Relaxed structures: Fm-3m LaBi(100) on P-4m2 CdZnTe2(100) [zincblende (110)]

4 cells of LaBi(100) on 3 of CdZnTe2(100), with [001] along [001]; the film is strained by +0.2% and −3.8% in the plane and +0.4% along its normal. The learned potential PET-MAD placed the film on the substrate, for up to three pairs of terminations. DFT then relaxed up to 6 Å on each side of the interface, with the rest of the substrate held and the rest of the film rigid, and the same atoms of each slab alone.

The interface (16 Bi, 15 Cd, 16 La, 30 Te and 15 Zn atoms), relaxed in r2SCAN+rVV10:
92
Lattice="0 6.3806 0 -13.2915 0 0 0 0 46.08" pbc="T T F"
Te -8.863 1.645 6.617
Te -4.432 1.645 6.617
Te -0.002 1.645 6.617
Zn -11.079 2.778 7.406
Zn -6.649 2.778 7.406
Zn -2.219 2.778 7.406
Cd -13.29 0.088 8.961
Cd -8.86 0.088 8.961
Cd -4.429 0.088 8.961
Te -11.077 4.718 9.13
Te -6.646 4.718 9.13
Te -2.216 4.718 9.13
Te -8.861 1.727 11.286
Te -4.431 1.727 11.286
Te 0 1.727 11.286
Zn -11.076 3.19 11.286
Zn -6.646 3.19 11.286
Zn -2.215 3.19 11.286
Cd -8.861 0 13.501
Cd -4.431 0 13.501
Cd 0 0 13.501
Te -11.076 4.653 13.501
Te -6.646 4.653 13.501
Te -2.215 4.653 13.501
Te -8.861 1.727 15.716
Te -4.431 1.727 15.716
Te 0 1.727 15.716
Zn -11.076 3.19 15.716
Zn -6.646 3.19 15.716
Zn -2.215 3.19 15.716
Cd -8.861 0 17.931
Cd -4.431 0 17.931
Cd 0 0 17.931
Te -11.076 4.653 17.931
Te -6.646 4.653 17.931
Te -2.215 4.653 17.931
Te -8.861 1.727 20.147
Te -4.431 1.727 20.147
Te 0 1.727 20.147
Zn -11.076 3.19 20.147
Zn -6.646 3.19 20.147
Zn -2.215 3.19 20.147
Cd -4.428 6.235 22.229
Te -6.731 4.708 22.286
Te -2.126 4.707 22.286
Te -11.075 4.663 22.356
Cd -13.227 0.114 22.474
Cd -8.923 0.114 22.474
Te -4.429 1.722 24.313
Zn -6.561 3.253 24.448
Zn -2.296 3.253 24.449
Zn -11.075 3.2 24.585
Te -8.792 1.813 24.744
Te -0.065 1.812 24.745
Te -11.075 5 26.479
Cd -4.434 0.495 26.734
Te -6.416 4.586 26.688
Te -2.447 4.587 26.687
Cd -8.629 6.323 26.88
Cd -0.232 6.321 26.88
Bi -4.431 2.079 29.372
La -7.797 2.688 29.421
La -1.065 2.688 29.419
Bi -11.076 2.492 29.522
La -4.43 5.309 29.529
La -11.076 5.718 29.619
Bi -7.815 5.931 29.741
Bi -1.045 5.931 29.74
La -4.43 2.383 32.816
La -11.077 2.502 32.841
Bi -7.734 2.511 32.81
Bi -1.127 2.511 32.81
Bi -4.43 5.569 32.838
Bi -11.076 5.681 32.939
La -7.764 5.684 32.912
La -1.097 5.684 32.911
Bi -11.079 2.472 36.164
La -7.752 2.471 36.206
Bi -4.433 2.472 36.164
La -1.106 2.471 36.206
La -11.075 5.662 36.206
Bi -7.756 5.662 36.164
La -4.429 5.662 36.206
Bi -1.11 5.662 36.164
La -11.076 2.477 39.382
La -4.43 2.477 39.382
La -7.753 5.667 39.382
La -1.108 5.667 39.382
Bi -7.753 2.477 39.515
Bi -1.107 2.477 39.515
Bi -11.076 5.667 39.515
Bi -4.43 5.667 39.515

The strained slab of Fm-3m LaBi(100) alone (16 Bi and 16 La atoms), relaxed in r2SCAN+rVV10:
32
Lattice="0 6.3806 0 -13.2915 0 0 0 0 23.04" pbc="T T F"
Bi -11.074 2.465 6.479
Bi -4.428 2.465 6.479
Bi -7.751 5.655 6.479
Bi -1.106 5.655 6.479
La -7.751 2.464 6.641
La -1.106 2.464 6.641
La -11.074 5.655 6.641
La -4.428 5.655 6.641
La -11.075 2.463 9.852
Bi -7.752 2.463 9.89
La -4.429 2.463 9.852
Bi -1.106 2.463 9.89
Bi -11.075 5.653 9.89
La -7.752 5.654 9.852
Bi -4.429 5.653 9.89
La -1.106 5.654 9.852
Bi -11.077 2.462 13.167
La -7.75 2.461 13.21
Bi -4.431 2.462 13.167
La -1.104 2.461 13.21
La -11.073 5.651 13.21
Bi -7.754 5.652 13.167
La -4.427 5.651 13.21
Bi -1.108 5.652 13.167
La -11.075 2.467 16.385
La -4.429 2.467 16.385
La -7.752 5.657 16.385
La -1.106 5.657 16.385
Bi -7.751 2.466 16.519
Bi -1.105 2.466 16.519
Bi -11.074 5.657 16.519
Bi -4.428 5.657 16.519

The interface (16 Bi, 15 Cd, 16 La, 30 Te and 15 Zn atoms), relaxed in r2SCAN+rVV10:
92
Lattice="0 6.3806 0 -13.2915 0 0 0 0 46.08" pbc="T T F"
Te -11.08 4.465 6.614
Te -6.65 4.465 6.614
Te -2.219 4.465 6.614
Cd -8.865 5.92 7.333
Cd -4.434 5.92 7.333
Cd -0.004 5.92 7.333
Zn -11.079 3.23 8.919
Zn -6.648 3.23 8.919
Zn -2.218 3.23 8.919
Te -8.864 1.747 8.979
Te -4.434 1.747 8.979
Te -0.003 1.747 8.979
Cd -8.861 0 11.183
Cd -4.431 0 11.183
Cd 0 0 11.183
Te -11.076 4.653 11.183
Te -6.646 4.653 11.183
Te -2.215 4.653 11.183
Te -8.861 1.727 13.398
Te -4.431 1.727 13.398
Te 0 1.727 13.398
Zn -11.076 3.19 13.398
Zn -6.646 3.19 13.398
Zn -2.215 3.19 13.398
Cd -8.861 0 15.613
Cd -4.431 0 15.613
Cd 0 0 15.613
Te -11.076 4.653 15.613
Te -6.646 4.653 15.613
Te -2.215 4.653 15.613
Te -8.861 1.727 17.828
Te -4.431 1.727 17.828
Te 0 1.727 17.828
Zn -11.076 3.19 17.828
Zn -6.646 3.19 17.828
Zn -2.215 3.19 17.828
Cd -8.861 0 20.044
Cd -4.431 0 20.044
Cd 0 0 20.044
Te -11.076 4.653 20.044
Te -6.646 4.653 20.044
Te -2.215 4.653 20.044
Te -8.894 1.757 22.216
Te -4.39 1.756 22.217
Zn -6.642 3.119 22.157
Te -13.288 1.688 22.315
Zn -11.133 3.234 22.319
Zn -2.152 3.234 22.32
Te -6.639 4.629 24.307
Cd -8.868 6.341 24.338
Cd -4.412 6.343 24.342
Te -11.06 4.687 24.58
Te -2.219 4.689 24.58
Cd -13.284 0.043 24.653
Zn -6.636 2.679 25.944
Te -13.282 2.103 26.568
Te -8.808 1.516 26.669
Te -4.462 1.521 26.672
Zn -10.858 3.229 26.853
Zn -2.411 3.232 26.853
La -9.948 0.059 29.545
La -3.31 0.061 29.544
La -6.63 3.028 29.495
La -13.275 3.121 29.633
Bi -10.011 3.308 29.577
Bi -3.248 3.309 29.578
Bi -6.63 6.183 29.603
Bi -13.274 6.261 29.632
Bi -6.628 3.164 32.821
La -13.274 0.002 32.887
Bi -9.945 0.028 32.865
Bi -3.311 0.028 32.864
Bi -13.274 3.179 32.943
La -9.964 3.209 32.892
La -3.292 3.209 32.892
La -6.628 6.365 32.863
Bi -13.276 0.003 36.181
La -9.949 0.003 36.224
Bi -6.63 0.003 36.181
La -3.304 0.003 36.224
La -13.272 3.193 36.224
Bi -9.953 3.194 36.181
La -6.626 3.193 36.224
Bi -3.308 3.194 36.181
La -13.274 0.008 39.399
La -6.628 0.008 39.399
La -9.951 3.199 39.399
La -3.305 3.199 39.399
Bi -9.951 0.008 39.532
Bi -3.305 0.008 39.532
Bi -13.273 3.198 39.532
Bi -6.628 3.198 39.532
